Relaxed surfaces of Si19Hf18 (Pmma)

Miller indices refer to the conventional cell with roughly a = 3.7 Å, b = 3.7 Å, c = 91.2 Å. A slab's termination, or an adsorbate's site, needn't be the most stable one. Unless it was free, the lattice is the bulk crystal's, which may come from another functional.

A (103) slab (108 Hf and 114 Si atoms), relaxed in r2SCAN with the first 82 atoms held:
222
Lattice="3.6835 0 0 0 92.0907 0 0 0 26.0566" pbc="T T F"
Hf 0 39.418 11.021
Si 0 54.897 11.005
Hf 0 69.06 11.15
Si 0 84.548 11.133
Si 0 7.089 11.22
Hf 0 22.577 11.203
Si 0 36.74 11.349
Hf 0 52.219 11.333
Hf 1.842 4.881 11.491
Si 1.842 20.391 11.471
Si 0 66.382 11.478
Hf 0 81.865 11.461
Hf 1.842 34.553 11.616
Si 1.842 50.033 11.6
Hf 1.842 64.195 11.746
Si 1.842 79.677 11.729
Si 1.842 2.126 11.828
Hf 1.842 17.713 11.799
Si 1.842 31.875 11.944
Hf 1.842 47.355 11.928
Si 0 0.626 12.012
Si 0 15.526 12.067
Si 1.842 61.517 12.073
Hf 1.842 76.997 12.057
Hf 0 29.689 12.212
Si 0 45.168 12.196
Hf 0 59.33 12.341
Si 0 74.81 12.325
Hf 0 12.849 12.395
Si 0 27.011 12.54
Hf 0 42.49 12.524
Hf 0 88.923 12.476
Si 1.842 10.661 12.663
Si 0 56.652 12.669
Hf 0 72.132 12.653
Hf 1.842 24.824 12.808
Si 1.842 40.303 12.792
Si 0 86.289 12.799
Hf 1.842 54.466 12.937
Si 1.842 69.945 12.921
Hf 1.842 7.986 12.99
Si 1.842 22.146 13.136
Hf 1.842 37.625 13.12
Hf 1.842 84.105 13.067
Hf 1.842 67.267 13.249
Si 0 5.802 13.258
Si 1.842 51.788 13.265
Hf 0 19.959 13.403
Si 0 35.438 13.387
Si 1.842 81.43 13.394
Hf 0 49.601 13.533
Si 0 65.08 13.517
Hf 0 3.167 13.58
Si 0 17.281 13.731
Hf 0 32.76 13.715
Hf 0 79.242 13.662
Hf 0 62.402 13.845
Si 0 46.923 13.861
Hf 1.842 15.094 13.999
Si 1.842 30.573 13.983
Si 0 76.564 13.99
Si 0 91.465 14.045
Hf 1.842 44.736 14.128
Si 1.842 60.215 14.112
Si 1.842 89.964 14.228
Si 1.842 12.414 14.327
Hf 1.842 27.895 14.311
Hf 1.842 74.378 14.258
Hf 1.842 57.537 14.44
Si 1.842 42.058 14.456
Hf 0 10.226 14.595
Si 0 25.709 14.579
Si 1.842 71.7 14.585
Hf 1.842 87.21 14.566
Hf 0 39.871 14.724
Si 0 55.351 14.708
Si 0 85.001 14.836
Si 0 7.543 14.924
Hf 0 23.031 14.907
Hf 0 69.513 14.853
Hf 0 52.673 15.036
Si 0 37.193 15.052
Si 0 6.314 7.527
Si 0 36.028 7.647
Si 1.842 20.008 7.671
Hf 0 22.111 7.665
Si 1.842 49.651 7.8
Hf 0 51.755 7.798
Si 0 65.667 7.776
Si 1.842 79.296 7.933
Hf 0 81.393 7.926
Si 1.842 1.587 7.984
Hf 1.842 4.318 7.971
Si 0 0.1 8.074
Hf 1.842 34.068 8.09
Si 0 15.182 8.246
Si 1.842 31.253 8.156
Hf 1.842 63.706 8.22
Hf 1.842 17.262 8.25
Si 1.842 60.888 8.286
Si 0 44.822 8.378
Hf 1.842 46.902 8.38
Si 0 74.464 8.508
Hf 1.842 76.545 8.511
Si 0 26.476 8.733
Hf 0 29.24 8.653
Si 1.842 10.333 8.844
Hf 0 58.873 8.787
Hf 0 12.401 8.851
Si 0 56.103 8.885
Si 1.842 39.968 8.984
Hf 0 42.037 8.989
Si 0 85.795 9.028
Hf 0 88.51 9.023
Hf 1.842 24.325 9.112
Si 1.842 69.61 9.114
Hf 0 71.679 9.118
Hf 1.842 7.437 9.245
Hf 1.842 53.967 9.26
Hf 1.842 37.102 9.389
Hf 1.842 83.624 9.384
Si 1.842 21.645 9.452
Hf 1.842 66.742 9.518
Si 0 5.258 9.61
Si 1.842 51.286 9.583
Hf 0 19.489 9.689
Si 0 34.934 9.731
Si 1.842 80.938 9.712
Hf 0 2.555 9.839
Hf 0 49.13 9.818
Si 0 64.574 9.86
Hf 0 78.775 9.948
Si 0 16.803 10.048
Hf 0 32.247 9.991
Hf 0 61.886 10.119
Si 0 46.443 10.177
Si 0 91.098 10.221
Hf 1.842 14.641 10.258
Si 1.842 30.116 10.296
Si 0 76.086 10.307
Hf 1.842 44.279 10.389
Si 1.842 59.753 10.427
Hf 1.842 73.922 10.518
Si 1.842 11.949 10.648
Hf 1.842 27.431 10.589
Si 1.842 89.581 10.582
Hf 1.842 57.066 10.723
Si 0 25.278 10.837
Si 1.842 41.581 10.783
Hf 0 9.798 10.856
Si 1.842 71.223 10.912
Hf 1.842 86.786 10.855
Si 1.842 20.868 15.144
Hf 1.842 5.305 15.202
Si 0 66.813 15.22
Hf 0 82.293 15.201
Hf 1.842 35.024 15.334
Si 1.842 50.51 15.274
Si 1.842 80.142 15.408
Si 1.842 2.51 15.475
Hf 1.842 18.169 15.539
Hf 1.842 64.659 15.468
Si 1.842 32.338 15.63
Si 0 16.004 15.75
Hf 1.842 47.812 15.668
Si 0 0.993 15.835
Si 1.842 61.975 15.76
Hf 1.842 77.449 15.798
Hf 0 30.205 15.937
Si 0 45.647 15.879
Si 0 75.288 16.009
Hf 0 13.316 16.109
Hf 0 59.843 16.066
Si 0 27.517 16.196
Hf 0 42.961 16.239
Hf 0 89.536 16.218
Si 1.842 11.153 16.345
Si 0 57.157 16.326
Hf 0 72.602 16.368
Si 0 86.833 16.446
Hf 1.842 25.349 16.539
Si 1.842 40.805 16.474
Si 1.842 70.445 16.604
Hf 1.842 8.467 16.673
Hf 1.842 54.989 16.668
Hf 1.842 38.123 16.797
Hf 1.842 84.654 16.812
Hf 0 20.411 16.938
Si 1.842 22.481 16.943
Hf 1.842 67.765 16.945
Hf 0 3.58 17.034
Si 0 6.296 17.029
Hf 0 50.054 17.067
Si 1.842 52.123 17.072
Si 0 35.987 17.171
Hf 0 79.689 17.206
Si 1.842 81.758 17.212
Hf 0 33.218 17.27
Si 0 65.614 17.323
Hf 0 62.851 17.404
Hf 1.842 15.545 17.546
Si 0 17.626 17.549
Hf 1.842 45.188 17.676
Si 0 47.269 17.678
Hf 1.842 28.385 17.837
Si 1.842 31.203 17.771
Hf 1.842 74.829 17.806
Si 0 76.908 17.81
Si 1.842 60.837 17.901
Hf 1.842 58.023 17.967
Si 0 91.99 17.983
Hf 0 10.698 18.131
Si 1.842 12.794 18.124
Hf 1.842 87.773 18.086
Si 1.842 90.504 18.073
Si 0 26.424 18.281
Hf 0 40.336 18.259
Si 1.842 42.439 18.257
Si 0 56.062 18.41
Hf 0 69.98 18.392
Si 1.842 72.082 18.386
Si 0 85.777 18.53

A (105) slab (108 Hf and 114 Si atoms), relaxed in r2SCAN with the first 118 atoms held:
222
Lattice="3.6835 0 0 0 93.2921 0 0 0 29.4384" pbc="T T F"
Si 0 90.851 11.829
Si 0 62.675 11.867
Hf 1.842 72.002 11.867
Hf 1.842 24.925 11.955
Si 0 34.252 11.956
Si 0 42.721 12.131
Hf 1.842 52.048 12.132
Hf 0 79.99 12.141
Hf 1.842 4.973 12.219
Si 0 14.298 12.22
Si 0 22.766 12.396
Hf 1.842 32.094 12.396
Hf 0 60.032 12.406
Si 1.842 69.359 12.407
Si 1.842 77.83 12.582
Hf 0 87.107 12.593
Si 0 2.817 12.659
Hf 1.842 12.139 12.661
Hf 0 40.077 12.671
Si 1.842 49.405 12.671
Si 1.842 57.873 12.847
Hf 0 67.201 12.847
Hf 0 20.123 12.935
Si 1.842 29.45 12.936
Si 1.842 37.919 13.111
Hf 0 47.246 13.112
Hf 1.842 75.185 13.122
Si 0 84.506 13.123
Hf 0 0.217 13.19
Si 1.842 9.494 13.201
Si 1.842 17.964 13.376
Hf 0 27.292 13.376
Hf 1.842 55.23 13.386
Si 0 64.557 13.387
Hf 0 7.334 13.642
Si 0 73.026 13.562
Hf 1.842 82.35 13.563
Hf 1.842 35.275 13.651
Si 0 44.602 13.651
Si 0 53.071 13.827
Hf 1.842 62.399 13.827
Hf 1.842 15.321 13.915
Si 0 24.648 13.916
Si 0 89.765 13.954
Si 0 33.117 14.091
Hf 1.842 42.444 14.092
Hf 0 70.382 14.102
Si 1.842 79.71 14.102
Si 0 4.685 14.182
Si 1.842 88.283 14.257
Si 0 13.163 14.356
Hf 1.842 22.49 14.356
Hf 0 50.428 14.366
Si 1.842 59.755 14.367
Si 1.842 68.223 14.543
Hf 0 77.55 14.543
Hf 1.842 2.505 14.627
Hf 0 30.473 14.631
Si 1.842 39.8 14.631
Si 1.842 48.269 14.807
Hf 0 57.596 14.807
Hf 1.842 85.564 14.811
Hf 0 10.52 14.895
Si 1.842 19.846 14.896
Si 1.842 28.314 15.072
Hf 0 37.642 15.072
Hf 1.842 65.58 15.082
Si 0 74.907 15.083
Si 1.842 93.078 15.182
Si 1.842 8.36 15.336
Hf 0 17.687 15.336
Hf 1.842 45.626 15.347
Si 0 54.953 15.347
Si 0 83.384 15.256
Si 0 63.421 15.523
Hf 1.842 72.748 15.523
Si 0 91.597 15.484
Hf 1.842 25.671 15.611
Si 0 34.998 15.611
Si 0 43.467 15.787
Hf 1.842 52.794 15.787
Hf 0 80.736 15.797
Hf 1.842 5.72 15.875
Si 0 15.044 15.876
Si 0 23.512 16.052
Hf 1.842 32.84 16.052
Hf 0 60.778 16.062
Si 1.842 70.105 16.062
Si 1.842 78.576 16.238
Hf 0 87.853 16.248
Si 0 3.564 16.315
Hf 1.842 12.885 16.317
Hf 0 40.824 16.327
Si 1.842 50.151 16.327
Si 1.842 58.619 16.503
Hf 0 67.947 16.503
Hf 0 20.869 16.591
Si 1.842 30.196 16.591
Hf 0 0.963 16.846
Si 1.842 38.665 16.767
Hf 0 47.992 16.768
Hf 1.842 75.931 16.778
Si 0 85.252 16.779
Si 1.842 10.24 16.856
Si 1.842 18.71 17.032
Hf 0 28.038 17.032
Hf 1.842 55.976 17.042
Si 0 65.303 17.043
Si 0 73.772 17.218
Hf 1.842 83.096 17.219
Hf 0 8.08 17.297
Hf 1.842 36.021 17.307
Si 0 45.349 17.307
Si 0 53.817 17.483
Hf 1.842 63.145 17.483
Hf 1.842 16.067 17.571
Si 0 25.394 17.571
Si 0 90.511 17.61
Hf 1.842 84.107 7.721
Si 0 73.149 7.782
Si 0 81.984 7.851
Si 0 53.15 8.027
Hf 1.842 71.234 8.392
Hf 1.842 51.266 8.649
Hf 0 79.284 8.638
Si 1.842 68.428 8.684
Si 1.842 77.218 8.785
Si 1.842 48.456 8.947
Hf 0 86.337 8.998
Si 1.842 28.444 9.276
Hf 0 66.466 9.35
Hf 1.842 74.375 9.42
Si 0 83.728 9.517
Hf 0 46.499 9.614
Hf 1.842 54.3 9.701
Si 0 63.652 9.653
Hf 0 26.553 9.894
Si 0 43.691 9.916
Hf 1.842 81.596 9.901
Si 0 72.243 9.956
Si 0 23.752 10.194
Si 0 52.255 10.228
Si 0 88.962 10.194
Hf 1.842 61.684 10.316
Hf 0 69.575 10.427
Si 1.842 78.95 10.469
Hf 1.842 41.724 10.587
Hf 0 49.604 10.693
Si 1.842 58.921 10.654
Si 1.842 87.524 10.663
Hf 0 76.842 10.84
Hf 1.842 21.778 10.852
Si 1.842 38.932 10.912
Si 1.842 67.469 10.908
Hf 0 29.589 10.966
Si 1.842 18.982 11.175
Si 1.842 47.507 11.175
Hf 0 56.88 11.184
Hf 1.842 84.818 11.165
Hf 0 9.78 11.388
Hf 1.842 64.797 11.393
Si 0 74.198 11.399
Si 1.842 27.541 11.468
Si 1.842 7.677 11.567
Hf 0 36.963 11.555
Si 0 82.62 11.617
Si 1.842 92.266 11.606
Hf 1.842 44.836 11.658
Si 0 54.229 11.662
Hf 0 17.006 11.815
Hf 0 71.064 17.624
Si 0 5.45 17.821
Si 0 33.84 17.776
Hf 1.842 43.233 17.781
Si 1.842 89.096 17.833
Hf 0 51.107 17.884
Si 1.842 80.393 17.871
Si 0 13.871 18.039
Hf 1.842 23.273 18.045
Si 1.842 60.529 17.971
Hf 0 78.289 18.051
Hf 1.842 3.251 18.273
Hf 0 31.19 18.255
Si 1.842 40.563 18.264
Si 1.842 69.088 18.263
Si 1.842 20.6 18.53
Si 1.842 49.138 18.526
Hf 0 58.481 18.473
Hf 0 11.228 18.598
Hf 1.842 66.292 18.587
Hf 0 38.466 18.745
Si 1.842 0.545 18.776
Si 1.842 29.149 18.784
Hf 1.842 46.346 18.852
Si 1.842 9.119 18.97
Hf 0 18.494 19.011
Hf 1.842 26.386 19.123
Si 0 35.815 19.211
Si 0 64.318 19.244
Si 0 92.4 19.244
Hf 1.842 6.473 19.537
Si 0 15.827 19.482
Si 0 44.379 19.522
Hf 0 61.516 19.545
Hf 1.842 33.769 19.737
Si 0 24.417 19.785
Hf 0 41.571 19.825
Si 0 4.342 19.921
Hf 1.842 13.694 20.019
Hf 0 21.604 20.089
Si 1.842 59.625 20.162
Hf 0 1.733 20.441
Si 1.842 39.614 20.492
Si 1.842 10.851 20.654
Hf 0 8.786 20.8
Si 1.842 19.642 20.755
Hf 1.842 36.804 20.79
Hf 1.842 16.835 21.047
Si 0 34.92 21.411
Si 0 6.086 21.587
Hf 1.842 3.963 21.717
Si 0 14.92 21.657

A (104) slab (108 Hf and 114 Si atoms), relaxed in r2SCAN with the first 141 atoms held:
222
Lattice="3.6835 0 0 0 92.6182 0 0 0 30.622" pbc="T T F"
Si 1.842 0.273 11.849
Si 1.842 58.407 11.809
Si 1.842 69.901 11.822
Hf 1.842 22.992 11.92
Hf 0 11.01 11.986
Hf 0 80.534 11.976
Si 0 45.115 12.089
Si 0 91.399 12.093
Hf 1.842 55.744 12.243
Hf 0 67.727 12.177
Si 1.842 8.834 12.342
Si 1.842 78.358 12.332
Si 1.842 20.329 12.355
Hf 1.842 42.941 12.444
Hf 0 30.958 12.51
Si 0 53.57 12.598
Si 0 65.064 12.612
Hf 0 18.154 12.71
Hf 0 87.628 12.708
Hf 1.842 6.174 12.776
Hf 1.842 75.694 12.767
Si 1.842 28.783 12.865
Si 1.842 40.278 12.878
Hf 0 50.907 13.033
Hf 1.842 62.89 12.967
Si 0 4.003 13.13
Si 0 15.491 13.145
Si 0 73.52 13.122
Si 0 85.008 13.136
Hf 0 38.104 13.233
Hf 1.842 26.121 13.3
Si 1.842 48.733 13.388
Si 1.842 60.227 13.402
Hf 1.842 13.317 13.5
Hf 1.842 82.836 13.491
Hf 0 1.383 13.558
Hf 0 70.857 13.556
Si 0 23.946 13.655
Si 0 35.441 13.668
Hf 1.842 46.07 13.823
Hf 0 58.053 13.757
Si 1.842 10.652 13.935
Si 1.842 68.682 13.912
Si 1.842 80.177 13.925
Hf 1.842 33.267 14.023
Hf 0 21.284 14.089
Si 0 43.896 14.178
Si 0 55.39 14.191
Si 0 90.23 14.174
Hf 0 8.477 14.29
Hf 1.842 66.019 14.346
Hf 0 78.001 14.28
Si 1.842 19.11 14.444
Si 1.842 88.738 14.417
Si 1.842 30.604 14.458
Hf 1.842 53.216 14.546
Hf 0 41.233 14.613
Si 0 5.809 14.726
Si 0 63.845 14.701
Si 0 75.339 14.715
Hf 0 28.43 14.813
Hf 1.842 16.447 14.879
Hf 1.842 85.999 14.865
Si 1.842 39.059 14.968
Si 1.842 50.553 14.981
Hf 1.842 3.613 15.084
Hf 0 61.182 15.136
Hf 1.842 73.165 15.07
Si 0 14.273 15.234
Si 0 25.767 15.248
Si 0 83.803 15.223
Hf 0 48.379 15.336
Hf 1.842 36.396 15.402
Si 1.842 0.874 15.531
Si 1.842 59.008 15.491
Si 1.842 70.503 15.505
Hf 1.842 23.593 15.603
Hf 0 11.611 15.669
Hf 0 81.135 15.659
Si 0 34.222 15.757
Si 0 45.716 15.771
Si 0 92.001 15.775
Hf 1.842 56.345 15.926
Hf 0 68.328 15.86
Si 1.842 9.435 16.024
Si 1.842 20.93 16.037
Si 1.842 78.96 16.014
Hf 1.842 43.542 16.126
Hf 0 31.559 16.192
Si 0 54.171 16.281
Si 0 65.666 16.294
Hf 0 18.756 16.392
Hf 1.842 76.295 16.449
Hf 0 88.229 16.391
Hf 1.842 6.776 16.458
Si 1.842 29.385 16.547
Si 1.842 40.879 16.561
Hf 1.842 63.491 16.649
Hf 0 51.509 16.715
Si 0 4.604 16.813
Si 0 16.093 16.827
Si 0 74.121 16.804
Si 0 85.609 16.818
Hf 0 38.705 16.916
Hf 1.842 26.722 16.982
Si 1.842 49.334 17.07
Si 1.842 60.829 17.084
Hf 0 1.985 17.24
Hf 1.842 13.918 17.182
Hf 0 71.458 17.239
Hf 1.842 83.438 17.173
Si 0 24.548 17.337
Si 0 36.042 17.35
Hf 0 58.654 17.439
Hf 1.842 46.672 17.505
Si 1.842 11.254 17.617
Si 1.842 69.283 17.594
Si 1.842 80.778 17.607
Hf 1.842 33.868 17.705
Hf 0 21.885 17.772
Si 0 44.497 17.86
Si 0 55.992 17.874
Si 0 90.831 17.856
Hf 0 9.078 17.972
Hf 1.842 66.62 18.029
Hf 0 78.602 17.963
Si 1.842 19.711 18.127
Si 1.842 31.205 18.14
Si 1.842 89.339 18.1
Hf 1.842 53.817 18.229
Hf 0 41.835 18.295
Si 0 6.41 18.408
Si 0 64.446 18.384
Si 0 75.94 18.397
Hf 0 29.031 18.495
Hf 1.842 17.048 18.561
Si 1.842 39.66 18.65
Si 1.842 51.154 18.664
Hf 1.842 4.214 18.767
Hf 0 61.784 18.818
Hf 1.842 73.766 18.752
Hf 1.842 84.822 7.727
Si 0 82.69 7.775
Si 1.842 77.869 8.528
Hf 0 79.956 8.452
Hf 0 87.001 9.087
Hf 1.842 75.113 9.241
Si 0 73.035 9.315
Si 0 84.371 9.504
Hf 1.842 82.222 9.801
Hf 0 70.271 10.025
Si 1.842 68.182 10.124
Si 1.842 79.556 10.262
Si 0 89.579 10.393
Si 0 54.598 10.503
Hf 0 77.404 10.555
Si 1.842 29.815 10.755
Hf 1.842 65.426 10.82
Si 1.842 88.121 10.798
Si 0 63.333 10.916
Hf 1.842 52.631 11.021
Si 0 74.73 11.051
Si 1.842 49.833 11.226
Hf 1.842 85.398 11.193
Hf 0 27.868 11.28
Hf 1.842 72.572 11.34
Si 0 25.037 11.478
Hf 0 60.542 11.61
Si 0 83.181 11.558
Hf 0 47.846 11.794
Si 0 14.834 18.943
Si 0 26.355 18.91
Hf 1.842 36.999 19.065
Hf 0 49.011 19.056
Si 1.842 1.49 19.152
Si 1.842 59.649 19.151
Hf 1.842 24.224 19.318
Si 1.842 71.014 19.306
Hf 0 12.171 19.401
Si 0 46.318 19.433
Hf 0 68.918 19.386
Si 0 34.797 19.464
Si 0 0.031 19.555
Hf 1.842 56.982 19.58
Si 1.842 10.046 19.686
Si 1.842 21.537 19.7
Hf 0 32.13 19.842
Hf 1.842 44.188 19.843
Si 0 54.857 20.032
Hf 0 19.415 20.098
Si 0 66.167 20.078
Hf 1.842 7.38 20.155
Si 1.842 41.5 20.22
Hf 1.842 64.08 20.182
Si 1.842 30.069 20.287
Hf 0 52.096 20.255
Si 0 5.23 20.461
Si 0 16.73 20.463
Hf 1.842 27.289 20.505
Hf 0 39.387 20.618
Si 1.842 50.094 20.838
Hf 0 2.601 20.867
Hf 1.842 14.579 20.913
Si 1.842 61.355 20.861
Si 0 36.717 20.968
Hf 1.842 47.259 21.027
Hf 0 59.253 20.953
Si 0 25.302 21.095
Hf 0 22.478 21.296
Si 1.842 11.71 21.437
Hf 1.842 34.653 21.417
Hf 0 9.641 21.502
Si 0 45.269 21.618
Hf 0 42.445 21.818
Si 1.842 20.491 21.886
Hf 1.842 17.678 22.066
Hf 1.842 4.781 22.237
Si 0 6.911 22.188
Si 1.842 40.463 22.407
Si 0 15.74 22.6
Hf 1.842 37.644 22.587
Si 0 35.738 23.133

A (104) slab (108 Hf and 114 Si atoms), relaxed in r2SCAN with the first 81 atoms held:
222
Lattice="3.6835 0 0 0 92.6182 0 0 0 26.0335" pbc="T T F"
Hf 0 58.053 11.014
Hf 1.842 46.07 11.08
Si 1.842 10.652 11.192
Si 1.842 68.682 11.169
Si 1.842 80.177 11.182
Hf 0 21.284 11.347
Hf 1.842 33.267 11.28
Si 0 43.896 11.435
Si 0 55.39 11.449
Si 0 90.23 11.431
Hf 0 8.477 11.547
Hf 0 78.001 11.538
Hf 1.842 66.019 11.604
Si 1.842 19.11 11.702
Si 1.842 30.604 11.715
Si 1.842 88.738 11.675
Hf 1.842 53.216 11.804
Hf 0 41.233 11.87
Si 0 5.809 11.983
Si 0 63.845 11.959
Si 0 75.339 11.972
Hf 1.842 16.447 12.136
Hf 0 28.43 12.07
Hf 1.842 85.999 12.122
Si 1.842 39.059 12.225
Si 1.842 50.553 12.239
Hf 1.842 3.613 12.342
Hf 1.842 73.165 12.327
Hf 0 61.182 12.393
Si 0 14.273 12.491
Si 0 25.767 12.505
Si 0 83.803 12.481
Hf 0 48.379 12.594
Hf 1.842 36.396 12.66
Si 1.842 59.008 12.748
Si 1.842 0.874 12.789
Si 1.842 70.503 12.762
Hf 0 11.611 12.926
Hf 1.842 23.593 12.86
Hf 0 81.135 12.916
Si 0 34.222 13.015
Si 0 45.716 13.028
Si 0 92.001 13.032
Hf 0 68.328 13.117
Hf 1.842 56.345 13.183
Si 1.842 9.435 13.281
Si 1.842 20.93 13.295
Si 1.842 78.96 13.271
Hf 0 31.559 13.45
Hf 1.842 43.542 13.383
Si 0 54.171 13.538
Hf 0 18.756 13.65
Si 0 65.666 13.552
Hf 0 88.229 13.648
Hf 1.842 6.776 13.715
Hf 1.842 76.295 13.706
Si 1.842 29.385 13.805
Si 1.842 40.879 13.818
Hf 1.842 63.491 13.907
Hf 0 51.509 13.973
Si 0 4.604 14.07
Si 0 16.093 14.085
Si 0 74.121 14.061
Si 0 85.609 14.076
Hf 1.842 26.722 14.239
Hf 0 38.705 14.173
Si 1.842 49.334 14.328
Si 1.842 60.829 14.341
Hf 1.842 13.918 14.44
Hf 1.842 83.438 14.43
Hf 0 1.985 14.498
Hf 0 71.458 14.496
Si 0 24.548 14.594
Si 0 36.042 14.608
Hf 0 58.654 14.696
Hf 1.842 46.672 14.763
Si 1.842 11.254 14.875
Si 1.842 69.283 14.851
Si 1.842 80.778 14.865
Hf 0 21.885 15.029
Hf 1.842 33.868 14.963
Si 1.842 9.765 7.52
Si 1.842 79.314 7.51
Si 0 43.217 7.746
Si 0 89.481 7.675
Hf 0 20.676 7.828
Hf 1.842 32.557 7.797
Si 0 54.535 7.777
Si 1.842 18.577 7.915
Si 1.842 88.069 7.916
Si 1.842 29.84 7.973
Hf 0 77.374 8.033
Hf 0 7.819 8.054
Hf 1.842 65.407 8.09
Si 0 4.981 8.244
Si 0 63.307 8.175
Si 0 74.56 8.212
Hf 0 40.638 8.331
Hf 1.842 52.593 8.295
Si 1.842 38.542 8.417
Hf 0 27.851 8.549
Si 1.842 49.795 8.48
Hf 1.842 15.859 8.608
Hf 1.842 85.422 8.603
Si 0 13.794 8.682
Si 0 25.087 8.722
Si 0 83.333 8.68
Hf 1.842 2.953 8.831
Hf 1.842 72.566 8.793
Si 1.842 0.222 8.926
Hf 0 60.584 8.875
Si 1.842 58.516 8.957
Si 1.842 69.802 9.004
Hf 1.842 35.785 9.092
Hf 0 47.816 9.062
Hf 0 10.927 9.207
Hf 1.842 22.946 9.186
Si 0 33.698 9.245
Si 0 45.039 9.22
Hf 0 80.461 9.202
Si 0 91.335 9.22
Hf 1.842 55.672 9.475
Hf 0 67.681 9.463
Si 1.842 8.775 9.649
Si 1.842 20.282 9.634
Si 1.842 78.307 9.639
Hf 1.842 42.891 9.745
Hf 0 30.964 9.751
Si 0 53.521 9.903
Si 0 65.013 9.892
Hf 0 87.65 9.94
Hf 1.842 6.096 10.017
Hf 0 18.138 9.958
Hf 1.842 75.631 10.006
Si 1.842 28.789 10.152
Si 1.842 40.233 10.152
Hf 1.842 62.868 10.218
Hf 0 50.852 10.272
Si 0 3.969 10.413
Si 0 15.467 10.426
Si 0 73.511 10.397
Si 0 84.991 10.42
Hf 1.842 26.111 10.538
Hf 0 38.086 10.455
Hf 1.842 13.339 10.719
Si 1.842 48.739 10.661
Si 1.842 60.193 10.69
Hf 1.842 82.861 10.72
Hf 0 1.276 10.756
Hf 0 70.838 10.8
Si 0 23.969 10.87
Si 0 35.424 10.929
Si 0 44.514 15.114
Hf 0 9.108 15.242
Si 0 55.97 15.173
Hf 0 78.622 15.232
Si 0 90.969 15.242
Hf 1.842 66.598 15.323
Si 1.842 89.418 15.301
Si 1.842 19.745 15.353
Si 1.842 31.199 15.382
Hf 1.842 53.828 15.505
Si 0 6.438 15.635
Hf 0 41.852 15.588
Si 0 64.471 15.616
Si 0 75.949 15.636
Hf 1.842 17.071 15.825
Hf 0 29.086 15.771
Hf 1.842 86.633 15.803
Si 1.842 39.705 15.891
Si 1.842 51.149 15.891
Hf 1.842 4.269 16.041
Hf 1.842 73.83 16.028
Si 0 26.417 16.14
Hf 0 61.799 16.084
Si 0 84.431 16.133
Si 0 14.926 16.151
Hf 1.842 37.047 16.298
Hf 0 48.975 16.292
Si 1.842 1.514 16.393
Si 1.842 59.656 16.409
Si 1.842 71.154 16.395
Hf 0 12.261 16.578
Hf 1.842 24.266 16.568
Hf 0 81.769 16.577
Si 0 34.899 16.823
Si 0 46.241 16.798
Hf 0 69.002 16.831
Hf 1.842 56.991 16.857
Si 0 0.079 16.981
Si 1.842 10.141 17.041
Hf 0 32.122 16.981
Hf 1.842 44.153 16.951
Si 1.842 79.655 17.032
Si 1.842 21.423 17.086
Hf 0 88.784 17.083
Hf 1.842 7.38 17.228
Hf 0 19.355 17.168
Hf 1.842 76.892 17.239
Si 0 54.851 17.321
Hf 1.842 64.077 17.435
Si 0 66.142 17.362
Hf 0 52.087 17.494
Si 1.842 30.143 17.563
Si 1.842 41.396 17.626
Hf 1.842 27.345 17.748
Hf 0 39.3 17.712
Si 0 5.387 17.808
Si 0 74.9 17.821
Si 0 86.156 17.828
Hf 0 2.641 17.907
Si 0 16.633 17.868
Hf 1.842 84.055 17.931
Hf 1.842 14.531 17.954
Hf 0 72.088 17.999
Si 1.842 50.098 18.07
Si 1.842 61.36 18.128
Hf 1.842 47.381 18.246
Hf 0 59.261 18.215
Si 0 25.403 18.267
Si 0 36.721 18.298
Si 1.842 70.149 18.524
